Relaxed structures: Pnma NiSi(001) on C2/c CaGa4O7(110)

5 cells of NiSi(001) on 2 of CaGa4O7(110), with [120] along [1-12]; the film is strained by +4.1% and −1.0% in the plane and −2.1% along its normal. The learned potential PET-MAD placed the film on the substrate, for up to three pairs of terminations. DFT then relaxed up to 6 Å on each side of the interface, with the rest of the substrate held and the rest of the film rigid, and the same atoms of each slab alone.

The interface (12 Ca, 48 Ga, 50 Ni, 84 O and 50 Si atoms), relaxed in r2SCAN+rVV10:
244
Lattice="3.9362 7.8005 0 -7.3011 7.8005 0 0 0 48" pbc="T T F"
O -2.356 6.097 6.544
O -4.038 13.897 6.544
Ga -0.853 5.439 7.157
O -4.722 9.765 7.237
O 0.896 9.765 7.237
Ga -2.536 13.24 7.157
O -5.224 6.653 7.48
O 0.395 6.653 7.48
Ca -6.477 8.629 7.658
Ca -0.859 8.629 7.658
O -0.76 3.865 8.019
Ga -3.505 6.284 7.97
Ga 2.114 6.284 7.97
O -2.443 11.666 8.019
Ga -2.488 3.064 8.468
Ga -4.17 10.865 8.468
O -3.587 4.598 8.841
O 2.031 4.598 8.841
O -2.596 7.569 8.895
O 3.022 7.569 8.895
Ga 0.437 3.843 9.489
Ga -1.245 11.643 9.489
O 0.767 2.062 9.653
O -0.915 9.863 9.653
O -2.018 2.489 10.171
O -3.701 10.289 10.171
Ga -3.188 8.533 10.303
Ga 2.43 8.533 10.303
O -0.192 4.8 10.873
O -4.833 7.767 10.852
O 0.786 7.767 10.852
O -1.875 12.601 10.873
Ga -5.997 9.16 11.257
Ga -0.378 9.16 11.257
O -0.354 0.642 11.777
Ga -4.955 6.132 11.762
Ga 0.664 6.132 11.762
O -2.037 8.443 11.777
Ca -1.96 3.85 12.063
Ca -3.643 11.65 12.063
O -3.227 5.764 12.254
O 2.391 5.764 12.254
O -5.411 10.242 12.573
O 0.207 10.242 12.573
Ga -2.146 7.047 13.034
Ga 3.473 7.047 13.034
O -6.036 6.465 13.226
O -0.418 6.465 13.226
O -0.693 3.424 13.94
O -2.376 11.224 13.94
Ga 1.034 2.841 14.132
Ga -0.648 10.642 14.132
O -3.001 7.447 14.593
O 2.618 7.447 14.593
O -3.503 4.124 14.912
O -5.185 11.925 14.912
Ca -4.77 6.039 15.103
Ca 0.849 6.039 15.103
Ga -1.775 3.757 15.403
O -6.376 9.246 15.388
O -0.757 9.246 15.388
Ga -3.458 11.557 15.403
Ga -2.408 8.514 15.923
Ga 3.211 8.514 15.923
O -1.884 2.123 16.329
O -0.92 5.11 16.276
O -3.567 9.924 16.329
O -2.602 12.91 16.276
Ga -5.217 9.184 16.854
Ga 0.402 9.184 16.854
O -4.77 7.409 17.005
O 0.849 7.409 17.005
O -1.96 7.808 17.559
O 3.658 7.808 17.559
Ga -1.513 6.032 17.71
Ga -3.195 13.833 17.71
O -3.163 5.293 18.235
O 2.455 5.293 18.235
O -5.81 10.107 18.288
O -0.192 10.107 18.288
Ga -4.322 6.703 18.641
Ga 1.296 6.703 18.641
Ga -3.272 3.66 19.161
O -0.354 5.971 19.176
Ga -4.955 11.46 19.161
O -2.036 13.771 19.176
Ca -0.278 1.378 19.461
Ca -1.96 9.178 19.461
O -1.545 3.292 19.652
O -3.227 11.093 19.652
O -3.729 7.77 19.971
O 1.89 7.77 19.971
Ga -0.463 4.575 20.432
Ga -2.145 12.376 20.432
O 1.265 3.993 20.625
O -0.418 11.793 20.625
O -6.312 8.752 21.338
O -0.693 8.752 21.338
Ga -4.584 8.17 21.531
Ga 1.034 8.17 21.531
O -1.318 4.974 21.992
O -3.001 12.775 21.992
O -3.503 9.453 22.311
O 2.116 9.453 22.311
Ca -3.087 3.567 22.501
Ca -4.77 11.367 22.501
O -4.702 6.747 22.746
Ga -0.098 1.3 22.783
Ga -1.785 9.052 22.783
O 0.905 6.829 22.854
Ga -0.736 6.034 23.334
Ga -2.441 13.88 23.295
O 0.727 2.685 23.612
O -0.924 10.422 23.608
O -1.937 7.416 23.688
O 3.73 7.491 23.744
Ga -3.57 6.633 24.219
Ga 2.091 6.731 24.295
O -3.001 4.899 24.422
O -4.728 12.777 24.424
O -1.899 13.166 24.891
O -0.29 5.337 24.982
Ga -1.563 11.373 24.986
Ga 0.183 3.565 25.078
O -3.206 10.666 25.52
O -4.205 7.572 25.627
O -1.394 2.724 25.713
O 1.586 7.534 25.837
Ga -2.642 4.093 26.033
Ga -4.291 12.124 26.109
Ga -3.307 8.988 26.305
O 1.393 3.428 26.446
O -0.412 11.296 26.433
O -1.574 8.54 26.672
Ga 2.341 8.936 26.719
Ca -5.807 6.5 26.927
Ca -0.327 6.667 26.899
O -2.04 5.083 27.464
O -3.638 13.102 27.452
O 0.054 0.804 27.604
Ga -0.696 9.859 27.637
O -4.423 9.371 27.76
O 1.067 9.367 27.916
Ga 1.112 2.639 28.113
Si -1.951 4.641 29.087
Si -7.186 7.998 29.249
Si -4.048 8.886 29.326
Ni -3.89 13.553 29.482
Ni 0.166 3.963 29.794
Si 1.181 6.048 29.771
Ni 1.218 10.234 29.764
Si -1.114 10.77 29.774
Ni -5.245 7.004 29.933
Ni -1.922 8.594 29.875
Ni -3.819 4.706 30.417
Ni -0.927 6.235 30.379
Ni 2.233 7.915 30.489
Ni -5.873 9.507 30.462
Ni -3.181 10.714 30.518
Si -3.114 6.859 30.823
Si -2.185 12.894 30.791
Si 0.048 8.504 30.919
Si -5.123 11.738 30.943
Si -0.833 2.269 30.971
Si 2.959 6.287 31.85
Si 0.809 10.945 31.912
Si -0.146 4.719 31.957
Si -5.274 7.898 32.027
Si -2.251 9.328 32.018
Ni 0.755 6.929 32.407
Ni -0.132 0.729 32.48
Ni -2.32 5.385 32.467
Ni -4.445 10.088 32.535
Ni -1.406 11.581 32.454
Ni 1.84 4.629 33.132
Ni -3.353 7.697 33.148
Ni -0.292 9.274 33.148
Ni -2.462 13.949 33.088
Ni -1.232 3.026 33.169
Si 0.953 2.356 33.697
Si -4.231 5.434 33.677
Si -1.167 7.004 33.664
Si 1.87 8.567 33.678
Si -3.297 11.713 33.695
Si -1.93 4.575 34.647
Si 1.104 6.135 34.647
Si -7.098 7.695 34.647
Si -4.063 9.255 34.647
Si -1.029 10.815 34.647
Ni 0.25 3.877 35.182
Ni -4.918 6.997 35.182
Ni -1.884 8.557 35.182
Ni 1.151 10.117 35.182
Ni -4.017 13.237 35.182
Ni -3.852 4.658 35.869
Ni -0.817 6.218 35.869
Ni 2.217 7.778 35.869
Ni -5.985 9.338 35.869
Ni -2.951 10.898 35.869
Si -0.863 2.235 36.404
Si -2.997 6.915 36.404
Si 0.038 8.475 36.404
Si -5.13 11.595 36.404
Si -2.095 13.156 36.404
Si -0.103 4.674 37.358
Si 2.931 6.234 37.358
Si -5.271 7.794 37.358
Si -2.237 9.354 37.358
Si 0.798 10.914 37.358
Ni -0.143 0.691 37.898
Ni -2.276 5.371 37.898
Ni 0.758 6.931 37.898
Ni -4.41 10.052 37.898
Ni -1.375 11.612 37.898
Ni -1.228 3.052 38.58
Ni 1.807 4.612 38.58
Ni -3.361 7.732 38.58
Ni -0.326 9.292 38.58
Ni -2.459 13.973 38.58
Si 0.951 2.386 39.048
Si -4.217 5.506 39.048
Si -1.182 7.066 39.048
Si 1.853 8.626 39.048
Si -3.315 11.746 39.048
Si -1.944 4.593 40.132
Si 1.091 6.153 40.132
Si -7.112 7.713 40.132
Si -4.077 9.273 40.132
Si -1.042 10.833 40.132
Ni 0.211 3.954 40.547
Ni -4.957 7.074 40.547
Ni -1.922 8.634 40.547
Ni 1.113 10.195 40.547
Ni -4.055 13.315 40.547
Ni -3.902 4.78 41.203
Ni -0.867 6.34 41.203
Ni 2.168 7.901 41.203
Ni -6.035 9.461 41.203
Ni -3 11.021 41.203
Si -0.867 2.22 41.487
Si -3 6.9 41.487
Si 0.035 8.46 41.487
Si -5.133 11.58 41.487
Si -2.099 13.14 41.487

The strained slab of Pnma NiSi(001) alone (50 Ni and 50 Si atoms), relaxed in r2SCAN+rVV10:
100
Lattice="3.9362 7.8005 0 -7.3011 7.8005 0 0 0 25.6" pbc="T T F"
Si -3.034 15.101 6.623
Si -0.954 10.309 6.673
Si 1.077 6.37 7.149
Si -4.19 9.436 7.13
Ni -4.845 7.191 7.212
Ni 0.234 4.139 7.313
Si -2.036 4.586 7.27
Ni -2.157 8.502 7.336
Ni 1.176 10.224 7.265
Ni -4.197 13.267 7.278
Ni -0.266 12.253 7.711
Ni 2.473 8.007 7.782
Ni -6.276 9.197 7.752
Ni -2.767 11.032 7.816
Ni -0.891 6.314 8.005
Si 0.041 8.461 8.219
Si -5.126 11.452 8.258
Si -2.163 13.261 8.331
Si -0.845 2.393 8.423
Si -3.091 6.693 8.354
Si 2.932 6.354 9.372
Si -5.334 7.824 9.364
Si -2.24 9.425 9.405
Si 0.726 10.932 9.372
Si -0.109 4.729 9.48
Ni -0.159 0.735 9.93
Ni -2.318 5.304 9.897
Ni 0.768 6.965 9.855
Ni -4.433 10.026 9.853
Ni -1.417 11.622 9.914
Ni -3.373 7.693 10.544
Ni -1.245 3.013 10.597
Ni 1.857 4.606 10.558
Ni -0.317 9.258 10.568
Ni -2.46 13.944 10.574
Si 0.97 2.349 11.124
Si -4.226 5.442 11.126
Si -1.174 6.999 11.094
Si 1.853 8.562 11.127
Si -3.318 11.666 11.126
Si -1.934 4.561 12.08
Si 1.101 6.122 12.08
Si -7.102 7.682 12.08
Si -4.067 9.242 12.08
Si -1.032 10.802 12.08
Ni 0.246 3.863 12.614
Ni -4.922 6.984 12.614
Ni -1.887 8.544 12.614
Ni 1.148 10.104 12.614
Ni -4.02 13.224 12.614
Ni -3.856 4.644 13.302
Ni -0.821 6.205 13.302
Ni 2.214 7.765 13.302
Ni -5.989 9.325 13.302
Ni -2.954 10.885 13.302
Si -0.867 2.221 13.837
Si -3 6.902 13.837
Si 0.034 8.462 13.837
Si -5.133 11.582 13.837
Si -2.099 13.142 13.837
Si -0.107 4.661 14.79
Si 2.928 6.221 14.79
Si -5.275 7.781 14.79
Si -2.24 9.341 14.79
Si 0.795 10.901 14.79
Ni -0.147 0.678 15.331
Ni -2.28 5.358 15.331
Ni 0.755 6.918 15.331
Ni -4.413 10.038 15.331
Ni -1.379 11.598 15.331
Ni -1.231 3.039 16.012
Ni 1.804 4.599 16.012
Ni -3.364 7.719 16.012
Ni -0.33 9.279 16.012
Ni -2.463 13.959 16.012
Si 0.947 2.373 16.481
Si -4.22 5.493 16.481
Si -1.186 7.053 16.481
Si 1.849 8.613 16.481
Si -3.319 11.733 16.481
Si -1.947 4.58 17.564
Si 1.087 6.14 17.564
Si -7.115 7.7 17.564
Si -4.08 9.26 17.564
Si -1.046 10.82 17.564
Ni 0.208 3.941 17.98
Ni -4.96 7.061 17.98
Ni -1.926 8.621 17.98
Ni 1.109 10.181 17.98
Ni -4.059 13.301 17.98
Ni -3.905 4.767 18.635
Ni -0.87 6.327 18.635
Ni 2.164 7.887 18.635
Ni -6.038 9.447 18.635
Ni -3.004 11.007 18.635
Si -0.87 2.206 18.92
Si -3.004 6.887 18.92
Si 0.031 8.447 18.92
Si -5.137 11.567 18.92
Si -2.102 13.127 18.92
